Relaxed crystal structures

Lu2PbC (P63/mmc), relaxed in r2SCAN:
{"group": "P6_3/mmc", "cell": {"a": 3.545, "c": 15.441}, "sites": [["Lu", "4f", "1/3", "2/3", 0.5827], ["Pb", "2c", "1/3", "2/3", 0.25], ["C", "2a", 0, 0, 0]]}

Zr2CSe (P63/mmc), relaxed in r2SCAN:
{"group": "P6_3/mmc", "cell": {"a": 3.482, "c": 12.571}, "sites": [["Zr", "4f", "1/3", "2/3", 0.5956], ["Se", "2c", "1/3", "2/3", 0.25], ["C", "2a", 0, 0, 0]]}

Nb2CS (P63/mmc), relaxed in r2SCAN:
{"group": "P6_3/mmc", "cell": {"a": 3.327, "c": 11.53}, "sites": [["Nb", "4f", "1/3", "2/3", 0.594], ["S", "2c", "1/3", "2/3", 0.25], ["C", "2a", 0, 0, 0]]}

Y2CI (P63/mmc), relaxed in r2SCAN:
{"group": "P6_3/mmc", "cell": {"a": 3.78, "c": 14.689}, "sites": [["Y", "4f", "1/3", "2/3", 0.5853], ["I", "2c", "1/3", "2/3", 0.25], ["C", "2a", 0, 0, 0]]}

Sc2CBr (P63/mmc), relaxed in r2SCAN:
{"group": "P6_3/mmc", "cell": {"a": 3.47, "c": 13.027}, "sites": [["Sc", "4f", "1/3", "2/3", 0.587], ["Br", "2c", "1/3", "2/3", 0.25], ["C", "2a", 0, 0, 0]]}

La2CI (P63/mmc), relaxed in r2SCAN:
{"group": "P6_3/mmc", "cell": {"a": 3.969, "c": 16.021}, "sites": [["La", "4f", "1/3", "2/3", 0.5872], ["I", "2c", "1/3", "2/3", 0.25], ["C", "2a", 0, 0, 0]]}

La2CCl (R-3m), relaxed in r2SCAN:
{"group": "R-3m", "cell": {"a": 3.865, "c": 21.957}, "sites": [["La", "6c", 0, 0, 0.2686], ["Cl", "3b", 0, 0, 0.5], ["C", "3a", 0, 0, 0]]}

Sc2CI (P63/mmc), relaxed in r2SCAN:
{"group": "P6_3/mmc", "cell": {"a": 3.576, "c": 13.638}, "sites": [["Sc", "4f", "1/3", "2/3", 0.5817], ["I", "2c", "1/3", "2/3", 0.25], ["C", "2a", 0, 0, 0]]}

La2CI (R-3m), relaxed in r2SCAN:
{"group": "R-3m", "cell": {"a": 3.968, "c": 24.028}, "sites": [["La", "6c", 0, 0, 0.2753], ["I", "3b", 0, 0, 0.5], ["C", "3a", 0, 0, 0]]}

Y2CF (R-3m), relaxed in r2SCAN:
{"group": "R-3m", "cell": {"a": 3.648, "c": 37.322}, "sites": [["Y", "6c", 0, 0, 0.2878], ["Y", "6c", 0, 0, 0.118], ["F", "6c", 0, 0, 0.186], ["C", "6c", 0, 0, 0.4146]]}

La2CF (R-3m), relaxed in r2SCAN:
{"group": "R-3m", "cell": {"a": 3.864, "c": 41.448}, "sites": [["La", "6c", 0, 0, 0.2839], ["La", "6c", 0, 0, 0.1198], ["F", "6c", 0, 0, 0.1851], ["C", "6c", 0, 0, 0.4159]]}

La2CF (P-3m1), relaxed in r2SCAN:
{"group": "P-3m1", "cell": {"a": 3.858, "c": 13.835}, "sites": [["La", "2d", "1/3", "2/3", 0.1479], ["La", "2d", "1/3", "2/3", 0.6405], ["F", "2d", "1/3", "2/3", 0.4447], ["C", "2c", 0, 0, 0.2484]]}

La2CF (P-3m1), relaxed in PBEsol:
{"group": "P-3m1", "cell": {"a": 3.798, "c": 13.692}, "sites": [["La", "2d", "1/3", "2/3", 0.1453], ["La", "2d", "1/3", "2/3", 0.6426], ["F", "2d", "1/3", "2/3", 0.4435], ["C", "2c", 0, 0, 0.2452]]}

La2CF (R-3m), relaxed in r2SCAN:
{"group": "R-3m", "cell": {"a": 3.806, "c": 18.755}, "sites": [["La", "6c", 0, 0, 0.2568], ["F", "3b", 0, 0, 0.5], ["C", "3a", 0, 0, 0]]}

La2CF (Fd-3m), relaxed in r2SCAN:
{"group": "Fd-3m", "origin": 2, "cell": {"a": 10.783}, "sites": [["La", "32e", 0.2432, 0.2432, 0.2432], ["F", "16d", 0.5, 0.5, 0.5], ["C", "16c", 0, 0, 0]]}

La2CF (I41/amd), relaxed in r2SCAN:
{"group": "I4_1/amd", "origin": 1, "cell": {"a": 5.396, "c": 10.787}, "sites": [["La", "8e", 0, 0, 0.2387], ["F", "4b", 0, 0, 0.5], ["C", "4a", 0, 0, 0]]}
